Relaxed structures: Cmcm ZrSi(111) on P6/mmm MgB2(10-11)

5 cells of ZrSi(111) on 10 of MgB2(10-11), with [31-4] along [5-4-1-6]; the film is strained by +0.9% and −2.3% in the plane and +0.5% along its normal. The learned potential PET-MAD placed the film on the substrate, for up to three pairs of terminations. DFT then relaxed up to 6 Å on each side of the interface, with the rest of the substrate held and the rest of the film rigid, and the same atoms of each slab alone.

The interface (120 B, 60 Mg, 50 Si and 50 Zr atoms), relaxed in r2SCAN+rVV10:
280
Lattice="-6.135 -8.7744 0 9.2025 -8.7744 0 0 0 38.4" pbc="T T F"
B 3.069 -14.741 7.227
B -1.533 -10.354 7.227
B 1.535 -10.354 7.227
B 4.603 -10.354 7.227
B 7.67 -10.354 7.227
B -3.066 -5.967 7.227
B 0.001 -5.967 7.227
B 3.069 -5.967 7.227
B 6.136 -5.967 7.227
B 1.535 -1.579 7.227
Mg -0.004 -12.342 7.357
Mg 3.063 -12.342 7.357
Mg 6.131 -12.342 7.357
Mg -4.605 -7.955 7.357
Mg -1.538 -7.955 7.357
Mg 1.53 -7.955 7.357
Mg 4.597 -7.955 7.357
Mg 7.665 -7.955 7.357
Mg -0.004 -3.567 7.357
Mg 3.063 -3.567 7.357
B 1.534 -14.292 7.567
B 4.602 -14.292 7.567
B -3.067 -9.904 7.567
B 0 -9.904 7.567
B 3.068 -9.904 7.567
B 6.135 -9.904 7.567
B -1.533 -5.517 7.567
B 1.534 -5.517 7.567
B 4.602 -5.517 7.567
B 0 -1.13 7.567
B 1.534 -13.213 9.14
B 4.602 -13.213 9.14
B -3.067 -8.826 9.14
B 0 -8.826 9.14
B 3.068 -8.826 9.14
B 6.135 -8.826 9.14
B -1.533 -4.439 9.14
B 1.534 -4.439 9.14
B 4.602 -4.439 9.14
B 0 -0.052 9.14
Mg 3.066 -15.189 9.58
Mg -1.535 -10.802 9.58
Mg 1.532 -10.802 9.58
Mg 4.6 -10.802 9.58
Mg 7.667 -10.802 9.58
Mg -3.069 -6.415 9.58
Mg -0.002 -6.415 9.58
Mg 3.066 -6.415 9.58
Mg 6.133 -6.415 9.58
Mg 1.532 -2.028 9.58
B 0 -12.743 9.822
B 3.067 -12.743 9.822
B 6.135 -12.743 9.822
B -4.601 -8.356 9.822
B -1.534 -8.356 9.822
B 1.534 -8.356 9.822
B 4.601 -8.356 9.822
B 7.669 -8.356 9.822
B 0 -3.969 9.822
B 3.067 -3.969 9.822
B 1.534 -16.067 11.252
B -3.067 -11.68 11.252
B 0 -11.68 11.252
B 3.068 -11.68 11.252
B 6.135 -11.68 11.252
B -4.601 -7.293 11.252
B -1.533 -7.293 11.252
B 1.534 -7.293 11.252
B 4.602 -7.293 11.252
B 0 -2.906 11.252
Mg 1.532 -13.596 11.618
Mg 4.599 -13.596 11.618
Mg -3.07 -9.208 11.618
Mg -0.002 -9.208 11.618
Mg 3.066 -9.208 11.618
Mg 6.133 -9.208 11.618
Mg -1.536 -4.821 11.618
Mg 1.532 -4.821 11.618
Mg 4.599 -4.821 11.618
Mg -0.002 -0.434 11.618
B 3.068 -15.526 11.946
B -1.534 -11.139 11.946
B 1.534 -11.139 11.946
B 4.601 -11.139 11.946
B -3.067 -6.751 11.946
B 0 -6.751 11.946
B 3.068 -6.751 11.946
B 6.135 -6.751 11.946
B -1.534 -2.364 11.946
B 1.534 -2.364 11.946
B 0 -14.453 13.355
B 3.067 -14.453 13.355
B -4.601 -10.066 13.355
B -1.534 -10.066 13.355
B 1.534 -10.066 13.355
B 4.601 -10.066 13.355
B 7.669 -10.066 13.355
B -3.067 -5.679 13.355
B 0 -5.679 13.355
B 3.068 -5.679 13.355
Mg 0.013 -11.993 13.711
Mg 3.072 -11.992 13.728
Mg 6.135 -11.989 13.71
Mg -4.605 -7.595 13.721
Mg -1.534 -7.603 13.727
Mg 1.523 -7.612 13.728
Mg 4.591 -7.611 13.724
Mg 7.655 -7.603 13.719
Mg 0 -3.213 13.695
Mg 3.074 -3.216 13.688
B 1.534 -13.927 14.087
B 4.604 -13.917 14.077
B -3.071 -9.504 14.086
B -0.002 -9.529 14.098
B 3.056 -9.538 14.108
B 6.12 -9.525 14.094
B 4.602 -5.161 14.06
B -1.526 -5.142 14.072
B 1.527 -5.148 14.066
B -0.006 -0.727 14.085
B -1.502 -12.871 15.435
B 1.543 -4.062 15.437
B 3.045 -17.194 15.506
B 1.564 -12.892 15.516
B 4.628 -12.865 15.495
B -0.017 -8.47 15.515
B 3.042 -8.484 15.532
B 6.1 -8.466 15.505
B -3.078 -8.438 15.531
B -1.52 -4.067 15.464
Mg 1.551 -1.603 15.744
Mg -1.507 -10.413 15.788
Mg 1.556 -10.432 15.849
Mg 7.657 -10.396 15.802
Mg -3.072 -6.022 15.814
Mg -0.003 -6.015 15.811
Mg 3.038 -6.021 15.788
Mg 6.134 -6.02 15.819
Mg 3.056 -14.788 15.852
Mg 4.596 -10.395 15.863
B 0.027 -3.542 16.136
B 3.077 -3.539 16.094
B 0.018 -12.384 16.169
B 3.092 -12.371 16.238
B 6.178 -12.324 16.17
B 1.503 -7.934 16.243
B 4.553 -7.949 16.219
B 7.619 -7.939 16.228
B -1.556 -7.952 16.255
B -4.613 -7.902 16.255
B -3.009 -11.262 17.509
B 4.498 -6.854 17.63
B 0.076 -2.444 17.607
B 1.427 -15.66 17.746
B 0.063 -11.385 17.676
B 3.11 -11.297 17.697
B 6.237 -11.252 17.712
B 1.462 -6.839 17.712
Mg 4.489 -4.439 17.721
Mg 4.711 -13.059 17.819
B -1.596 -6.891 17.759
Mg -1.559 -4.438 17.8
Mg -0.009 -0.104 17.752
Mg -3.018 -8.9 17.929
Mg 0.056 -8.918 17.857
Mg 6.15 -8.787 17.898
B -4.665 -6.896 17.927
Mg 1.521 -4.378 17.864
Mg 1.602 -13.239 18.04
Mg 2.966 -8.804 18.056
B 1.644 -2.046 18.087
B -1.487 -10.933 18.237
B -0.078 -6.274 18.233
B 6.012 -6.369 18.331
B 2.983 -6.29 18.311
B -1.425 -2.139 18.322
B 1.564 -10.867 18.362
B 4.736 -10.637 18.381
B 2.896 -15.409 18.571
B -3.104 -6.544 18.555
Si 4.48 -6.336 19.828
Si 3.707 -11.567 19.867
Si -1.207 -9.837 19.999
Si -0.274 -4.779 20.007
Si 3.267 -16.882 20.137
Zr 0.415 -2.101 20.128
Zr 4.207 -14.371 20.286
Zr -0.669 -12.469 20.279
Zr -0.151 -7.398 20.345
Zr 6.468 -11.811 20.444
Zr 1.029 -15.367 20.526
Zr 4.772 -9.109 20.471
Si -3.076 -11.058 20.849
Zr 1.51 -10.07 20.84
Si 7.401 -9.28 20.788
Si 2.522 -7.573 20.847
Si -2.369 -5.779 20.759
Zr 2.323 -4.879 20.826
Si 1.895 -12.802 20.905
Zr -3.356 -8.304 20.897
Si 2.852 -14.203 22.615
Si -2.055 -12.416 22.623
Si -0.835 -1.927 22.564
Zr 3.781 -11.622 22.735
Si 3.427 -8.915 22.691
Si -1.47 -7.161 22.657
Zr 4.407 -6.347 22.712
Zr 3.17 -16.918 22.802
Zr -1.136 -9.87 22.786
Zr -0.481 -4.619 22.767
Zr 0.57 -12.665 23.331
Zr 6.098 -9.152 23.32
Zr -3.697 -5.615 23.282
Zr 1.791 -2.133 23.331
Si 0.882 -15.363 23.448
Si 6.421 -11.844 23.43
Zr 1.174 -7.388 23.354
Si 1.479 -10.085 23.527
Si -3.417 -8.318 23.537
Si 2.124 -4.819 23.511
Si 2.49 -11.506 25.184
Si -2.418 -9.751 25.184
Si 8.012 -7.996 25.184
Si 3.104 -6.241 25.184
Si -1.804 -4.486 25.184
Zr 2.818 -14.199 25.355
Zr -2.09 -12.444 25.355
Zr 3.432 -8.934 25.355
Zr -1.476 -7.18 25.355
Zr -0.863 -1.915 25.355
Zr 5.11 -11.707 25.911
Zr 0.202 -9.952 25.911
Zr -4.706 -8.197 25.911
Zr 5.723 -6.442 25.911
Zr 0.815 -4.687 25.911
Si 0.529 -12.645 26.081
Si 6.051 -9.136 26.081
Si 1.143 -7.381 26.081
Si -3.766 -5.626 26.081
Si 1.756 -2.116 26.081
Si 1.528 -14.045 27.748
Si 7.049 -10.535 27.748
Si 2.141 -8.78 27.748
Si -2.767 -7.026 27.748
Si 2.755 -3.516 27.748
Zr 2.453 -11.471 27.937
Zr -2.455 -9.717 27.937
Zr 7.974 -7.962 27.937
Zr 3.066 -6.207 27.937
Zr -1.842 -4.452 27.937
Zr 4.142 -14.237 28.486
Zr -0.766 -12.483 28.486
Zr 4.755 -8.973 28.486
Zr -0.153 -7.218 28.486
Zr 0.461 -1.953 28.486
Si 5.094 -11.681 28.634
Si 0.186 -9.926 28.634
Si -4.722 -8.171 28.634
Si 5.708 -6.417 28.634
Si 0.8 -4.662 28.634
Zr 1.454 -13.988 30.431
Zr 6.975 -10.478 30.431
Zr 2.067 -8.723 30.431
Zr -2.841 -6.968 30.431
Zr 2.681 -3.458 30.431
Si 6.022 -13.054 30.511
Si 1.114 -11.3 30.511
Si -3.794 -9.545 30.511
Si 6.636 -7.79 30.511
Si 1.728 -6.035 30.511
Zr 3.168 -16.771 30.943
Zr 3.781 -11.507 30.943
Zr -1.127 -9.752 30.943
Zr 4.395 -6.242 30.943
Zr -0.513 -4.487 30.943
Si 4.045 -14.253 31.31
Si -0.863 -12.498 31.31
Si 4.659 -8.989 31.31
Si -0.249 -7.234 31.31
Si 0.364 -1.969 31.31

The strained slab of Cmcm ZrSi(111) alone (50 Si and 50 Zr atoms), relaxed in r2SCAN+rVV10:
100
Lattice="-6.135 -8.7744 0 9.2025 -8.7744 0 0 0 25.6" pbc="T T F"
Si 3.264 -16.825 7.128
Si 3.877 -11.561 7.128
Si -1.031 -9.806 7.128
Si 4.491 -6.296 7.128
Si -0.417 -4.541 7.128
Zr 4.14 -14.299 7.469
Zr -0.768 -12.544 7.469
Zr 4.753 -9.035 7.469
Zr -0.155 -7.28 7.47
Zr 0.459 -2.015 7.469
Si 1.886 -12.751 7.875
Si -3.021 -10.996 7.875
Si 7.408 -9.241 7.875
Si 2.5 -7.486 7.875
Si -2.408 -5.731 7.875
Zr 0.954 -15.321 8.001
Zr 6.476 -11.811 8.001
Zr 1.568 -10.056 8.001
Zr -3.34 -8.301 8.001
Zr 2.181 -4.791 8.001
Si 2.83 -14.129 9.785
Si -2.078 -12.374 9.785
Si 3.443 -8.864 9.785
Si -1.465 -7.109 9.785
Si -0.851 -1.845 9.785
Zr 3.172 -16.842 9.938
Zr 3.786 -11.577 9.938
Zr -1.123 -9.822 9.938
Zr 4.399 -6.313 9.938
Zr -0.509 -4.558 9.938
Zr 0.569 -12.602 10.481
Zr 6.09 -9.093 10.481
Zr 1.182 -7.338 10.481
Zr -3.726 -5.583 10.481
Zr 1.796 -2.073 10.481
Si 0.878 -15.292 10.684
Si 6.4 -11.783 10.684
Si 1.492 -10.028 10.684
Si -3.417 -8.273 10.684
Si 2.105 -4.763 10.684
Si 2.492 -11.445 12.352
Si -2.416 -9.69 12.352
Si 8.014 -7.935 12.352
Si 3.106 -6.18 12.352
Si -1.802 -4.425 12.352
Zr 2.82 -14.138 12.523
Zr -2.088 -12.383 12.523
Zr 3.434 -8.874 12.523
Zr -1.474 -7.119 12.523
Zr -0.861 -1.854 12.523
Zr 5.112 -11.646 13.079
Zr 0.204 -9.891 13.079
Zr -4.704 -8.136 13.079
Zr 5.725 -6.381 13.079
Zr 0.817 -4.627 13.079
Si 0.531 -12.585 13.249
Si 6.053 -9.075 13.249
Si 1.144 -7.32 13.249
Si -3.764 -5.565 13.249
Si 1.758 -2.055 13.249
Si 1.529 -13.984 14.916
Si 7.051 -10.475 14.916
Si 2.143 -8.72 14.916
Si -2.765 -6.965 14.916
Si 2.756 -3.455 14.916
Zr 2.455 -11.411 15.105
Zr -2.454 -9.656 15.105
Zr 7.976 -7.901 15.105
Zr 3.068 -6.146 15.105
Zr -1.84 -4.391 15.105
Zr 4.144 -14.177 15.654
Zr -0.764 -12.422 15.654
Zr 4.757 -8.912 15.654
Zr -0.151 -7.157 15.654
Zr 0.463 -1.893 15.654
Si 5.096 -11.62 15.802
Si 0.188 -9.866 15.802
Si -4.72 -8.111 15.802
Si 5.71 -6.356 15.802
Si 0.802 -4.601 15.802
Zr 1.456 -13.927 17.599
Zr 6.977 -10.417 17.599
Zr 2.069 -8.662 17.599
Zr -2.839 -6.907 17.599
Zr 2.683 -3.398 17.599
Si 6.024 -12.994 17.679
Si 1.116 -11.239 17.679
Si -3.792 -9.484 17.679
Si 6.638 -7.729 17.679
Si 1.73 -5.974 17.679
Zr 3.17 -16.711 18.111
Zr 3.783 -11.446 18.111
Zr -1.125 -9.691 18.111
Zr 4.397 -6.182 18.111
Zr -0.511 -4.427 18.111
Si 4.047 -14.192 18.478
Si -0.861 -12.437 18.478
Si 4.661 -8.928 18.478
Si -0.247 -7.173 18.478
Si 0.366 -1.908 18.478
